Relaxed point defects in HgBeCd2O4 (Pmn21)

Each is one defect in a periodic cell, named by the atoms that it adds and removes. Nearby atoms may have rearranged, and its site needn't be the most stable one. Unless it was free, the lattice is the bulk crystal's, which may come from another functional.

One Cd vacancy (Be8Cd15Hg8O32), relaxed in r2SCAN:
63
Lattice="-6.7914 -5.7753 5.4742 6.7914 5.7753 5.4742 -27.1658 -11.5505 0" pbc="T T T"
O -16.97 -6.835 1.676
O -3.466 -1.038 1.704
O -27.03 -12.026 2.166
O -21.646 -9.653 2.159
O -13.531 -6.29 2.199
O -8.16 -3.933 2.187
Cd -28.734 -13.342 2.474
Hg -23.656 -10.448 2.531
O 1.44 1.801 2.475
Cd -5.142 -1.944 2.644
Cd -15.249 -7.571 2.74
Hg -10.202 -4.811 2.721
Cd -18.675 -7.604 2.798
Be -13.594 -4.714 2.786
Be 0.03 1.016 2.865
O -6.552 -4.119 4.31
O -20.374 -10.52 4.421
O -13.608 -4.656 4.418
O -0.107 0.96 4.475
O -5.856 -2.844 4.568
O -29.156 -13.296 4.78
O -23.721 -11.129 4.867
O -18.186 -7.632 4.917
O -15.479 -7.557 4.923
O -8.959 -2.003 4.942
O -17.012 -5.268 4.995
O -10.127 -5.263 4.965
O -22.427 -7.663 5.118
O -3.44 0.54 5.051
Cd 1.79 1.802 5.173
Cd -15.382 -3.851 5.413
Be -23.803 -12.634 5.512
Cd -22.152 -9.761 5.526
Cd -18.734 -9.631 5.524
Be -16.839 -6.864 5.481
Be -10.175 -6.848 5.508
Hg -13.463 -6.702 5.453
Cd -11.852 -4.008 5.529
Hg -7.029 -0.93 5.462
Cd -1.735 1.919 5.489
Hg -27.133 -12.517 5.633
Cd -8.446 -4.047 5.56
Be -2.94 -0.828 5.615
Hg -19.208 -5.653 5.774
O -16.934 -6.874 7.13
O -3.216 -1.14 7.116
O 1.367 1.783 7.362
O -21.765 -9.741 7.711
O -19 -9.697 7.715
O -13.576 -6.305 7.718
O -12.176 -3.954 7.724
O -8.1 -3.944 7.726
O -27.157 -12.014 7.914
Cd -5.055 -1.837 8.075
Be 0.06 1.15 8.063
Be -13.549 -4.756 8.237
Hg -10.149 -4.793 8.243
Hg -23.9 -10.568 8.279
Cd -18.612 -7.593 8.321
Cd -15.247 -7.59 8.28
Cd -28.771 -13.364 8.518
O -4.737 -1.801 10.322
O -18.41 -7.649 10.498
